Relaxed point defects in Se2BiSSb (P-6m2)

Each is one defect in a periodic cell, named by the atoms that it adds and removes. Nearby atoms may have rearranged, and its site needn't be the most stable one. Unless it was free, the lattice is the bulk crystal's, which may come from another functional.

One interstitial Se atom (Bi14S14Sb14Se29, charge -2), loosely relaxed in r2SCAN+rVV10:
71
Lattice="-8.0512 -6.9726 0 2.0128 -10.4589 0 -4.0256 0 20.9181" pbc="T T T"
Se -4.038 -13.988 1.754
Se -6.075 -10.489 1.756
Se -2.015 -10.489 1.758
Se -8.069 -6.986 1.752
Se -4.013 -7.015 1.763
Se -0.015 -6.975 1.778
Se -2.043 -3.521 1.787
Bi -6.043 -15.11 3.38
Bi -4.037 -11.63 3.352
Bi -0.007 -11.612 3.385
Bi -6.051 -8.149 3.37
Bi -2.015 -8.139 3.393
Bi -4.028 -4.668 3.389
Bi -0.018 -4.657 3.414
S -2.027 -5.833 5.143
S -6.039 -12.789 5.188
S -2.014 -12.773 5.162
S -8.055 -9.261 5.231
S -4.075 -9.304 5.167
S 0.025 -9.317 5.246
S -6.102 -5.853 5.254
Sb -2.017 -10.508 6.934
Sb -8.045 -6.979 6.94
Sb -8.048 -13.891 6.96
Sb -4.056 -13.931 6.95
Sb -6.018 -10.445 6.957
Sb -3.992 -7.032 6.963
Sb -2.083 -3.505 6.951
Se -6.034 -15.008 8.471
Se -8.079 -11.564 8.511
Se -4.029 -11.604 8.509
Se -5.974 -8.128 8.49
Se -1.98 -8.133 8.511
Se -4.05 -4.653 8.504
Se -2.12 -1.211 8.467
Se -8.18 -7.004 10.441
Se -6.016 -14.631 12.375
Se -5.628 -8.302 12.353
Se -2.381 -1.351 12.422
Se -3.986 -11.61 12.525
Se -8.101 -11.514 12.467
Se -1.92 -8.107 12.478
Se -4.055 -4.698 12.477
Sb -8.013 -6.938 12.929
Sb -8.042 -13.889 14.036
Sb -6.02 -10.445 14.04
Sb -3.971 -7.01 14.031
Sb -6.026 -3.461 14.045
Sb -2.053 -3.5 14.041
Sb -2.004 -10.485 14.072
S -8.009 -16.234 15.707
S -8.06 -9.293 15.707
S -6 -5.826 15.734
S -5.997 -12.752 15.772
S -4.066 -9.325 15.781
S -1.993 -5.815 15.8
S -4.035 -2.298 15.802
Bi -8.049 -11.569 17.532
Bi -1.956 -8.153 17.541
Bi -10.02 -8.119 17.498
Bi -6.04 -8.122 17.5
Bi -8.042 -4.664 17.482
Bi -4.014 -11.619 17.639
Bi -4.039 -4.682 17.555
Se -8.029 -13.963 19.138
Se -8.045 -6.968 19.144
Se -6.049 -10.454 19.194
Se -1.958 -10.479 19.182
Se -10.045 -10.445 19.15
Se -4.024 -7.019 19.158
Se -6.043 -3.54 19.185

One interstitial Bi atom (Bi15S14Sb14Se28, charge +3), loosely relaxed in r2SCAN+rVV10:
71
Lattice="-8.0512 -6.9726 0 2.0128 -10.4589 0 -4.0256 0 20.9181" pbc="T T T"
Se -6.028 -10.474 1.826
Se -2.009 -10.472 1.838
Se 0.006 -6.993 1.846
Se -2.023 -3.507 1.843
Se -4.003 -13.973 1.867
Se -8.05 -6.97 1.854
Se -4.05 -7.006 1.86
Bi -4.01 -11.606 3.446
Bi -6.015 -8.132 3.45
Bi 0.013 -4.647 3.404
Bi -6.035 -15.131 3.462
Bi -0.013 -11.617 3.454
Bi -2.003 -8.151 3.457
Bi -4.035 -4.637 3.462
S -1.999 -12.779 5.319
S -4.031 -9.295 5.326
S -0.013 -9.283 5.328
S -6.05 -5.823 5.31
S -6.051 -12.728 5.376
S -8.122 -9.325 5.387
S -1.946 -5.833 5.378
Sb -3.985 -13.954 7.023
Sb -6.005 -10.635 7.001
Sb -4.045 -7.003 7.021
Sb -8.07 -6.935 7.032
Sb -0.167 -6.915 7.002
Sb -1.87 -3.36 7.011
Sb -2.018 -10.458 7.055
Se -6.014 -15.072 8.605
Se -8.044 -11.589 8.58
Se -4.023 -11.647 8.597
Se -6.032 -8.107 8.603
Se -2.057 -8.096 8.597
Se -4.031 -4.635 8.607
Se -1.986 -1.097 8.603
Bi -6.027 -5.786 10.455
Se -6.014 -15.08 12.313
Se -4.019 -11.652 12.311
Se -8.04 -11.595 12.332
Se -10.03 -8.079 12.31
Se -6.034 -8.111 12.305
Se -2.054 -8.102 12.313
Se -4.033 -4.643 12.305
Sb -8.218 -13.895 13.909
Sb -5.999 -10.642 13.911
Sb -2.014 -10.469 13.855
Sb -9.915 -10.342 13.9
Sb -4.043 -7.009 13.885
Sb -8.067 -6.941 13.882
Sb -5.994 -3.495 13.891
S -6.049 -12.735 15.535
S -8.118 -9.336 15.524
S -1.946 -5.845 15.535
S -8.064 -16.262 15.585
S -4.03 -9.306 15.583
S -6.047 -5.828 15.602
S -4.012 -2.324 15.593
Bi -8.037 -11.629 17.504
Bi -4.005 -11.613 17.462
Bi -2.001 -8.158 17.454
Bi -10.077 -8.14 17.457
Bi -6.009 -8.14 17.461
Bi -8.046 -4.679 17.454
Bi -4.034 -4.643 17.451
Se -6.015 -3.52 19.048
Se -8.046 -13.974 19.068
Se -10.072 -10.488 19.065
Se -6.028 -10.485 19.083
Se -2.006 -10.482 19.077
Se -8.046 -6.98 19.057
Se -4.047 -7.011 19.054

One interstitial Bi atom (Bi15S14Sb14Se28, charge +2, atomic moments summing to 0.6 μB), loosely relaxed in r2SCAN+rVV10:
71
Lattice="-8.0512 -6.9726 0 2.0128 -10.4589 0 -4.0256 0 20.9181" pbc="T T T"
Se -3.999 -13.987 1.837
Se -6.019 -10.471 1.807
Se -2.003 -10.482 1.807
Se -8.04 -6.976 1.835
Se -4.035 -7.006 1.832
Se 0.02 -6.993 1.81
Se -2.013 -3.507 1.817
Bi -6.029 -15.119 3.447
Bi -4.007 -11.607 3.439
Bi 0.001 -11.622 3.434
Bi -1.993 -8.158 3.42
Bi -6.018 -8.137 3.444
Bi -4.03 -4.644 3.432
Bi 0.021 -4.647 3.396
S -2.001 -12.782 5.298
S -6.047 -12.739 5.326
S -8.091 -9.315 5.324
S -4.009 -9.321 5.282
S -0.013 -9.292 5.307
S -6.046 -5.808 5.285
S -1.94 -5.836 5.335
Sb -3.985 -13.933 6.996
Sb -6.008 -10.592 6.996
Sb -2.017 -10.457 7.034
Sb -8.07 -6.965 6.992
Sb -4.046 -6.992 7.015
Sb -0.165 -6.905 6.958
Sb -1.91 -3.397 7.016
Se -6.045 -15.069 8.55
Se -8.052 -11.594 8.565
Se -4.025 -11.626 8.585
Se -6.026 -8.099 8.581
Se -2.049 -8.086 8.573
Se -4.028 -4.633 8.572
Se -1.987 -1.113 8.585
Bi -6.207 -5.708 10.456
Se -8.054 -11.6 12.348
Se -4.022 -11.63 12.328
Se -10.037 -8.095 12.327
Se -6.028 -8.104 12.325
Se -2.046 -8.096 12.335
Se -4.033 -4.647 12.339
Se -6.048 -15.077 12.364
Sb -6.002 -10.59 13.913
Sb -2.013 -10.462 13.878
Sb -9.957 -10.375 13.898
Sb -8.072 -6.97 13.92
Sb -4.046 -7.007 13.89
Sb -5.994 -3.481 13.917
Sb -8.214 -13.882 13.952
S -8.058 -16.272 15.608
S -6.041 -12.746 15.585
S -8.095 -9.324 15.583
S -4.014 -9.336 15.628
S -6.046 -5.818 15.623
S -1.939 -5.848 15.577
S -4.015 -2.331 15.615
Bi -8.03 -11.627 17.511
Bi -4.003 -11.615 17.476
Bi -1.993 -8.17 17.488
Bi -10.061 -8.142 17.481
Bi -6.016 -8.144 17.47
Bi -8.039 -4.667 17.468
Bi -4.032 -4.652 17.48
Se -8.036 -13.974 19.098
Se -10.062 -10.489 19.091
Se -6.021 -10.482 19.102
Se -2 -10.491 19.111
Se -8.036 -6.985 19.08
Se -4.03 -7.019 19.077
Se -6.009 -3.537 19.081

One interstitial Sb atom (Bi14S14Sb15Se28, charge +3), loosely relaxed in r2SCAN+rVV10:
71
Lattice="-8.0512 -6.9726 0 2.0128 -10.4589 0 -4.0256 0 20.9181" pbc="T T T"
Se -6.029 -10.472 1.844
Se -4.002 -13.974 1.885
Se -2.007 -10.472 1.855
Se -8.048 -6.969 1.875
Se -4.055 -7.008 1.879
Se 0.006 -6.994 1.865
Se -2.023 -3.507 1.863
Bi 0.013 -4.649 3.428
Bi -6.035 -15.131 3.483
Bi -4.008 -11.605 3.464
Bi -0.015 -11.618 3.477
Bi -2.004 -8.152 3.479
Bi -6.016 -8.133 3.473
Bi -4.035 -4.639 3.482
S -1.997 -12.781 5.341
S -4.032 -9.294 5.349
S -6.049 -5.823 5.334
S -6.05 -12.717 5.409
S -8.134 -9.331 5.416
S -0.012 -9.281 5.353
S -1.937 -5.838 5.409
Sb -6.009 -10.625 7.033
Sb -0.156 -6.923 7.037
Sb -1.878 -3.365 7.042
Sb -3.988 -13.961 7.059
Sb -2.021 -10.458 7.074
Sb -4.05 -6.999 7.056
Sb -8.064 -6.93 7.069
Se -8.043 -11.589 8.604
Se -4.025 -11.646 8.619
Se -2.055 -8.099 8.619
Se -1.988 -1.095 8.623
Se -5.995 -15.084 8.659
Se -6.029 -8.08 8.664
Se -4.053 -4.651 8.667
Sb -6.019 -5.788 10.457
Se -6.029 -8.085 12.245
Se -4.058 -4.658 12.248
Se -5.995 -15.091 12.26
Se -4.02 -11.65 12.288
Se -8.04 -11.595 12.306
Se -10.032 -8.077 12.289
Se -2.052 -8.105 12.291
Sb -2.016 -10.469 13.837
Sb -8.061 -6.938 13.843
Sb -8.207 -13.9 13.874
Sb -6.001 -10.635 13.879
Sb -9.922 -10.346 13.87
Sb -4.045 -7.005 13.852
Sb -5.999 -3.501 13.857
S -6.049 -12.725 15.503
S -8.13 -9.343 15.493
S -1.938 -5.847 15.504
S -8.06 -16.26 15.558
S -4.031 -9.304 15.56
S -6.047 -5.828 15.576
S -4.008 -2.324 15.571
Bi -4.006 -11.611 17.444
Bi -2 -8.158 17.43
Bi -10.077 -8.14 17.437
Bi -6.009 -8.141 17.439
Bi -8.045 -4.679 17.435
Bi -4.033 -4.643 17.429
Bi -8.038 -11.628 17.481
Se -8.046 -13.974 19.047
Se -10.072 -10.488 19.045
Se -8.043 -6.978 19.038
Se -4.049 -7.012 19.033
Se -6.014 -3.519 19.029
Se -6.03 -10.483 19.065
Se -2.006 -10.48 19.058

S in place of one Bi atom (Bi13S15Sb14Se28, charge +1), relaxed in r2SCAN+rVV10:
70
Lattice="-8.0512 -6.9726 0 2.0128 -10.4589 0 -4.0256 0 20.9181" pbc="T T T"
Se -6.032 -17.128 1.766
Se -4.316 -14.121 1.78
Se -2.059 -10.545 1.834
Se -6.084 -10.403 1.835
Se 0.275 -7.149 1.771
Se -3.954 -6.997 1.843
Se -2.008 -3.514 1.849
S -6.04 -15.113 2.81
Bi -4.105 -11.596 3.487
Bi -0.067 -11.625 3.503
Bi -1.984 -8.22 3.484
Bi -5.978 -8.061 3.488
Bi -3.974 -4.701 3.514
Bi 0.041 -4.574 3.516
S -4.026 -9.285 5.115
S -1.969 -12.747 5.192
S -8.048 -9.343 5.213
S -2.088 -5.807 5.213
S -6.025 -12.699 5.357
S -0.088 -9.337 5.353
S -5.97 -5.845 5.359
Sb -6.035 -10.581 7.047
Sb -1.902 -10.397 7.045
Sb -0.018 -7.018 7.042
Sb -4.065 -13.878 7.059
Sb -7.978 -6.973 7.057
Sb -4.126 -6.895 7.051
Sb -2.008 -3.487 7.057
Se -6.031 -15.071 8.556
Se -8.063 -11.605 8.583
Se -4.108 -11.64 8.625
Se -1.904 -8.14 8.603
Se -6.061 -8.024 8.616
Se -4.027 -4.597 8.591
Se -1.996 -1.144 8.576
Se -6.038 -15.083 12.337
Se -8.043 -11.597 12.345
Se -4.024 -11.588 12.346
Se -10.065 -8.118 12.343
Se -6.043 -8.112 12.344
Se -2.019 -8.106 12.346
Se -4.021 -4.623 12.342
Sb -8.048 -13.955 13.892
Sb -6.037 -10.466 13.887
Sb -2.016 -10.457 13.896
Sb -8.044 -6.975 13.878
Sb -4.021 -6.975 13.897
Sb -6.034 -3.487 13.888
Sb -2.011 -3.489 13.884
S -6.046 -12.789 15.632
S -8.058 -9.298 15.635
S -4.016 -9.288 15.649
S -6.051 -5.808 15.633
S -4.034 -2.328 15.63
S -8.075 -16.261 15.653
S -2.022 -5.836 15.65
Bi -8.044 -11.621 17.477
Bi -4.024 -11.628 17.476
Bi -10.058 -8.142 17.473
Bi -6.041 -8.134 17.478
Bi -2.01 -8.139 17.505
Bi -8.045 -4.652 17.474
Bi -4.022 -4.65 17.478
Se -8.033 -13.957 19.113
Se -10.065 -10.485 19.097
Se -6.041 -10.478 19.096
Se -2.018 -10.512 19.111
Se -8.061 -6.999 19.097
Se -4.055 -6.984 19.117
Se -6.042 -3.51 19.096

S in place of one Sb atom (Bi14S15Sb13Se28, charge +1), relaxed in r2SCAN+rVV10:
70
Lattice="-8.0512 -6.9726 0 2.0128 -10.4589 0 -4.0256 0 20.9181" pbc="T T T"
Se -1.988 -10.495 1.833
Se -6.043 -10.44 1.836
Se -4.093 -6.995 1.836
Se 0.045 -7.029 1.821
Se -1.999 -3.463 1.81
Se -4.056 -13.984 1.852
Se -8.054 -6.998 1.903
Bi -4.026 -11.617 3.428
Bi -1.982 -8.16 3.415
Bi -4.053 -4.662 3.433
Bi 0.008 -4.599 3.42
Bi -6.062 -15.113 3.496
Bi -6.029 -8.113 3.514
Bi -1.99 -1.198 3.493
S -8.077 -9.386 5.294
S -0.097 -9.253 5.325
S -5.947 -5.767 5.31
S -2.107 -12.817 5.365
S -6.053 -12.698 5.354
S -3.929 -9.318 5.362
S -2.013 -5.82 5.435
Sb -3.877 -13.927 7.001
Sb -6.082 -10.61 6.994
Sb -2.108 -10.354 6.986
Sb -0.078 -7.107 7.004
Sb -4.074 -6.831 7.016
Sb -1.853 -3.49 7.011
S -8.035 -6.959 7.658
Se -8.025 -11.634 8.585
Se -4.049 -11.597 8.583
Se -2.058 -8.105 8.578
Se -3.986 -4.567 8.583
Se -6.088 -15.393 8.676
Se -6.263 -7.911 8.67
Se -1.713 -1.032 8.657
Se -6.036 -15.055 12.288
Se -8.053 -11.591 12.299
Se -4.025 -11.597 12.302
Se -10.09 -8.121 12.286
Se -6.016 -8.122 12.288
Se -2.01 -8.107 12.3
Se -4.026 -4.629 12.299
Sb -8.044 -13.937 13.839
Sb -6.031 -10.459 13.843
Sb -2.011 -10.467 13.845
Sb -8.049 -6.975 13.833
Sb -4.016 -6.985 13.838
Sb -6.039 -3.488 13.842
Sb -2.021 -3.488 13.838
S -8.041 -16.283 15.575
S -6.044 -12.784 15.588
S -8.059 -9.276 15.575
S -4.032 -9.301 15.59
S -6.07 -5.824 15.573
S -2.019 -5.813 15.586
S -4.033 -2.325 15.588
Bi -8.046 -11.622 17.434
Bi -4.02 -11.626 17.439
Bi -10.059 -8.135 17.438
Bi -6.034 -8.139 17.434
Bi -2.003 -8.139 17.438
Bi -8.044 -4.654 17.433
Bi -4.023 -4.655 17.431
Se -8.053 -13.959 19.054
Se -10.075 -10.488 19.051
Se -6.042 -10.483 19.057
Se -2.016 -10.481 19.065
Se -8.05 -6.997 19.06
Se -4.022 -6.998 19.054
Se -6.04 -3.515 19.056

Se in place of one Bi atom (Bi13S14Sb14Se29, charge +1), loosely relaxed in r2SCAN+rVV10:
70
Lattice="-8.0512 -6.9726 0 2.0128 -10.4589 0 -4.0256 0 20.9181" pbc="T T T"
Se -4.252 -14.092 1.818
Se -2.051 -10.53 1.841
Se -6.067 -10.42 1.834
Se 0.217 -7.101 1.813
Se -3.965 -6.984 1.847
Se -8.063 -6.738 1.813
Se -2.007 -3.501 1.842
Se -6.035 -15.095 3.05
Bi -4.085 -11.587 3.502
Bi -0.045 -11.614 3.496
Bi -1.988 -8.204 3.501
Bi -5.986 -8.07 3.486
Bi -3.989 -4.687 3.505
Bi 0.047 -4.597 3.499
S -1.984 -12.751 5.24
S -4.025 -9.285 5.155
S -2.073 -5.808 5.243
S -6.054 -12.782 5.297
S -8.045 -9.324 5.252
S -0.002 -9.296 5.3
S -6.045 -5.795 5.289
Sb -8.023 -13.986 6.972
Sb -4.057 -13.947 6.971
Sb -8.02 -6.965 6.981
Sb -6.051 -10.506 7.081
Sb -1.976 -10.463 7.068
Sb -4.038 -6.94 7.072
Sb -2.008 -3.486 7.05
Se -6.03 -15.08 8.527
Se -8.041 -11.597 8.578
Se -4.032 -11.616 8.582
Se -6.059 -8.101 8.577
Se -1.982 -8.107 8.566
Se -4.037 -4.62 8.566
Se -2.013 -1.129 8.567
Se -6.044 -15.089 12.339
Se -8.047 -11.595 12.347
Se -4.034 -11.588 12.342
Se -10.065 -8.12 12.349
Se -6.046 -8.107 12.35
Se -2.016 -8.109 12.349
Se -4.017 -4.62 12.34
Sb -8.053 -13.957 13.897
Sb -6.037 -10.476 13.89
Sb -2.011 -10.461 13.903
Sb -8.036 -6.975 13.882
Sb -4.018 -6.975 13.901
Sb -6.033 -3.49 13.883
Sb -2.013 -3.486 13.884
S -8.085 -16.261 15.647
S -6.042 -12.785 15.63
S -8.061 -9.296 15.644
S -4.016 -9.286 15.643
S -6.051 -5.805 15.628
S -2.023 -5.833 15.648
S -4.04 -2.328 15.626
Bi -8.044 -11.621 17.472
Bi -4.023 -11.625 17.473
Bi -10.06 -8.142 17.471
Bi -6.037 -8.134 17.474
Bi -2.008 -8.137 17.514
Bi -8.046 -4.649 17.472
Bi -4.02 -4.648 17.473
Se -8.031 -13.955 19.12
Se -10.067 -10.485 19.095
Se -6.042 -10.475 19.094
Se -2.02 -10.506 19.119
Se -8.063 -6.992 19.092
Se -4.053 -6.977 19.123
Se -6.045 -3.506 19.093

Se in place of one Sb atom (Bi14S14Sb13Se29, charge +1), loosely relaxed in r2SCAN+rVV10:
70
Lattice="-8.0512 -6.9726 0 2.0128 -10.4589 0 -4.0256 0 20.9181" pbc="T T T"
Se -6.053 -10.458 1.844
Se -2.001 -10.488 1.845
Se -4.061 -6.997 1.845
Se 0.024 -7.008 1.836
Se -2.012 -3.483 1.84
Se -4.038 -13.984 1.853
Se -8.057 -6.999 1.879
Bi -4.026 -11.62 3.441
Bi -1.999 -8.151 3.435
Bi 0.015 -4.627 3.44
Bi -6.046 -15.12 3.488
Bi -6.041 -8.117 3.503
Bi -4.036 -4.65 3.45
Bi -1.994 -1.172 3.497
S -8.063 -9.341 5.323
S -0.06 -9.278 5.348
S -6.006 -5.786 5.341
S -2.086 -12.807 5.363
S -6.055 -12.728 5.352
S -3.964 -9.307 5.358
S -2.023 -5.825 5.416
Sb -3.915 -13.94 7.02
Sb -6.075 -10.566 7.012
Sb -2.073 -10.382 7.006
Sb -0.05 -7.062 7.027
Sb -4.038 -6.878 7.025
Sb -1.903 -3.494 7.029
Se -8.027 -6.971 7.41
Se -8.029 -11.634 8.596
Se -4.044 -11.59 8.595
Se -2.06 -8.1 8.588
Se -3.98 -4.565 8.594
Se -1.796 -1.051 8.646
Se -6.06 -15.297 8.663
Se -6.21 -7.985 8.652
Se -6.036 -15.048 12.273
Se -8.053 -11.588 12.299
Se -4.02 -11.595 12.305
Se -10.093 -8.122 12.271
Se -6.012 -8.122 12.27
Se -2.01 -8.107 12.301
Se -4.029 -4.625 12.302
Sb -8.045 -13.934 13.837
Sb -6.028 -10.46 13.841
Sb -2.009 -10.466 13.845
Sb -8.049 -6.975 13.812
Sb -4.017 -6.983 13.838
Sb -6.039 -3.487 13.844
Sb -2.021 -3.491 13.84
S -8.036 -16.281 15.575
S -6.046 -12.779 15.59
S -8.058 -9.273 15.572
S -4.031 -9.301 15.591
S -6.072 -5.825 15.573
S -2.019 -5.811 15.585
S -4.036 -2.328 15.592
Bi -8.045 -11.618 17.434
Bi -4.02 -11.625 17.443
Bi -10.058 -8.134 17.44
Bi -6.034 -8.142 17.437
Bi -2.001 -8.139 17.438
Bi -8.044 -4.654 17.435
Bi -4.025 -4.655 17.432
Se -8.054 -13.958 19.055
Se -10.076 -10.49 19.054
Se -6.044 -10.486 19.064
Se -2.015 -10.479 19.068
Se -8.052 -6.997 19.062
Se -4.021 -7.002 19.055
Se -6.038 -3.516 19.061

Bi in place of one S atom (Bi15S13Sb14Se28, charge -1), relaxed in r2SCAN+rVV10:
70
Lattice="-8.0512 -6.9726 0 2.0128 -10.4589 0 -4.0256 0 20.9181" pbc="T T T"
Se -0.182 -6.91 1.748
Se -3.974 -13.977 1.795
Se -6.032 -10.689 1.778
Se -2.006 -10.49 1.84
Se -4.023 -7.04 1.789
Se -8.098 -6.944 1.796
Se -1.834 -3.395 1.768
Bi -6.111 -15.052 3.319
Bi -6.031 -8.238 3.341
Bi -3.918 -4.623 3.337
Bi 0.003 -4.657 3.438
Bi -3.985 -11.652 3.493
Bi 0.022 -11.586 3.495
Bi -2.029 -8.151 3.477
S -4.111 -9.311 5.226
S -2 -12.829 5.266
S -8.065 -9.255 5.303
S 0.041 -9.245 5.262
S -2.068 -5.872 5.317
Bi -6.042 -5.809 5.313
S -5.951 -12.762 5.358
Sb -8.026 -13.966 7.098
Sb -4.031 -13.862 7.084
Sb -6.045 -10.409 7.051
Sb -8.096 -6.981 7.104
Sb -3.969 -6.991 7.107
Sb -2.054 -3.502 7.084
Sb -2.005 -10.448 7.198
Se -6 -15.025 8.616
Se -8.055 -11.587 8.612
Se -6.096 -8.062 8.605
Se -3.983 -4.706 8.613
Se -4.071 -11.297 8.7
Se -1.713 -8.232 8.75
Se -2.282 -1.334 8.729
Se -6.039 -15.08 12.321
Se -8.05 -11.592 12.315
Se -4.024 -11.607 12.32
Se -10.05 -8.099 12.324
Se -6.034 -8.109 12.321
Se -2.023 -8.103 12.325
Se -4.027 -4.621 12.321
Sb -8.049 -13.945 13.863
Sb -6.034 -10.464 13.861
Sb -2.009 -10.46 13.862
Sb -8.047 -6.974 13.868
Sb -4.026 -6.975 13.867
Sb -6.035 -3.489 13.866
Sb -2.006 -3.488 13.862
S -8.062 -16.269 15.596
S -6.051 -12.784 15.607
S -8.055 -9.299 15.605
S -4.033 -9.304 15.605
S -6.044 -5.812 15.623
S -2.02 -5.804 15.608
S -4.033 -2.324 15.606
Bi -10.062 -8.136 17.445
Bi -2.01 -8.134 17.446
Bi -8.05 -4.651 17.447
Bi -8.049 -11.619 17.457
Bi -4.027 -11.622 17.453
Bi -6.035 -8.135 17.453
Bi -4.024 -4.649 17.453
Se -8.06 -13.968 19.07
Se -10.069 -10.469 19.074
Se -6.041 -10.481 19.08
Se -2.015 -10.48 19.066
Se -8.057 -6.994 19.069
Se -4.024 -6.997 19.07
Se -6.051 -3.513 19.07

Bi in place of one Se atom (Bi15S14Sb14Se27, charge -1), relaxed in r2SCAN+rVV10:
70
Lattice="-8.0512 -6.9726 0 2.0128 -10.4589 0 -4.0256 0 20.9181" pbc="T T T"
Se -4.06 -13.937 1.812
Se -6.049 -10.491 1.829
Se -2.015 -10.483 1.822
Se -8.012 -6.967 1.81
Se -4.023 -6.987 1.821
Se -0.002 -7.022 1.818
Se -2.01 -3.515 1.812
Bi -4.023 -11.635 3.45
Bi -6.048 -8.122 3.443
Bi -1.996 -8.128 3.442
Bi -4.02 -4.64 3.447
Bi -6.03 -15.106 3.462
Bi 0.003 -4.655 3.461
Bi -2 -1.162 3.451
S -1.94 -12.717 5.218
S -8.033 -9.364 5.218
S -2.116 -5.791 5.223
S -6.036 -12.786 5.279
S -4.037 -9.29 5.299
S -0.007 -9.315 5.263
S -6.04 -5.813 5.269
Sb -6.04 -10.465 6.982
Sb -1.992 -10.463 6.98
Sb -4.028 -6.958 6.988
Sb -2.006 -3.492 6.97
Sb -8.037 -13.955 7.117
Sb -4.049 -13.952 7.126
Sb -8.048 -6.949 7.108
Se -8.075 -11.579 8.56
Se -4.013 -11.556 8.557
Se -6.031 -8.138 8.564
Se -2.034 -8.098 8.565
Se -3.984 -4.605 8.565
Se -2.018 -1.168 8.561
Bi -6.041 -15.089 9.01
Se -8.05 -11.603 12.32
Se -4.022 -11.599 12.321
Se -10.055 -8.108 12.322
Se -6.044 -8.109 12.321
Se -2.006 -8.105 12.317
Se -4.029 -4.617 12.319
Se -6.034 -15.079 12.398
Sb -8.071 -13.936 13.897
Sb -6.034 -10.465 13.864
Sb -2.007 -10.456 13.862
Sb -8.047 -6.996 13.896
Sb -4.025 -6.975 13.863
Sb -6.014 -3.478 13.897
Sb -2.01 -3.488 13.862
S -8.061 -16.275 15.622
S -6.049 -12.782 15.619
S -8.057 -9.304 15.616
S -4.033 -9.297 15.608
S -6.038 -5.815 15.618
S -2.028 -5.812 15.615
S -4.022 -2.321 15.616
Bi -8.049 -11.623 17.468
Bi -4.025 -11.623 17.462
Bi -10.063 -8.137 17.465
Bi -6.035 -8.135 17.464
Bi -2.013 -8.137 17.464
Bi -8.049 -4.651 17.463
Bi -4.021 -4.651 17.471
Se -8.055 -13.968 19.083
Se -10.066 -10.479 19.089
Se -6.042 -10.481 19.083
Se -2.02 -10.482 19.082
Se -8.056 -6.995 19.082
Se -4.03 -6.996 19.087
Se -6.041 -3.509 19.081

Sb in place of one S atom (Bi14S13Sb15Se28, charge -1), loosely relaxed in r2SCAN+rVV10:
70
Lattice="-8.0512 -6.9726 0 2.0128 -10.4589 0 -4.0256 0 20.9181" pbc="T T T"
Se -3.986 -13.97 1.811
Se -6.029 -10.646 1.793
Se -2.005 -10.488 1.84
Se -4.022 -7.03 1.807
Se -8.087 -6.95 1.81
Se -0.148 -6.926 1.766
Se -1.873 -3.415 1.78
Bi -6.07 -15.071 3.384
Bi -6.034 -8.191 3.393
Bi 0.004 -4.653 3.433
Bi -3.958 -4.64 3.393
Bi -3.994 -11.649 3.485
Bi 0.023 -11.596 3.478
Bi -2.023 -8.144 3.468
S -5.964 -12.766 5.334
S -2.011 -12.824 5.279
S -8.065 -9.258 5.303
S -4.096 -9.302 5.26
S 0.038 -9.261 5.281
S -2.061 -5.864 5.311
Sb -6.044 -5.807 5.322
Sb -4.028 -13.912 7.049
Sb -8.028 -13.965 7.091
Sb -6.041 -10.412 7.054
Sb -8.061 -6.967 7.057
Sb -4.013 -6.973 7.063
Sb -2.051 -3.494 7.081
Sb -2.009 -10.453 7.173
Se -6.011 -15.044 8.61
Se -8.06 -11.589 8.608
Se -6.079 -8.073 8.604
Se -3.997 -4.685 8.608
Se -4.064 -11.362 8.669
Se -1.775 -8.205 8.707
Se -2.217 -1.291 8.696
Se -6.038 -15.081 12.321
Se -8.049 -11.592 12.315
Se -4.024 -11.603 12.319
Se -10.053 -8.102 12.323
Se -6.034 -8.111 12.32
Se -2.02 -8.105 12.324
Se -4.024 -4.622 12.32
Sb -8.049 -13.944 13.863
Sb -6.034 -10.463 13.862
Sb -2.009 -10.461 13.862
Sb -8.047 -6.975 13.866
Sb -4.025 -6.974 13.865
Sb -6.035 -3.488 13.864
Sb -2.006 -3.488 13.862
S -8.06 -16.269 15.599
S -6.048 -12.786 15.608
S -8.056 -9.298 15.606
S -4.032 -9.302 15.606
S -6.044 -5.812 15.62
S -2.019 -5.806 15.608
S -4.032 -2.325 15.606
Bi -10.061 -8.137 17.449
Bi -8.049 -11.619 17.457
Bi -4.026 -11.621 17.454
Bi -6.035 -8.138 17.454
Bi -2.01 -8.135 17.451
Bi -8.05 -4.652 17.451
Bi -4.023 -4.648 17.454
Se -8.057 -13.967 19.071
Se -10.069 -10.473 19.073
Se -6.042 -10.483 19.078
Se -2.014 -10.482 19.069
Se -8.055 -6.995 19.07
Se -4.026 -6.995 19.072
Se -6.048 -3.512 19.069
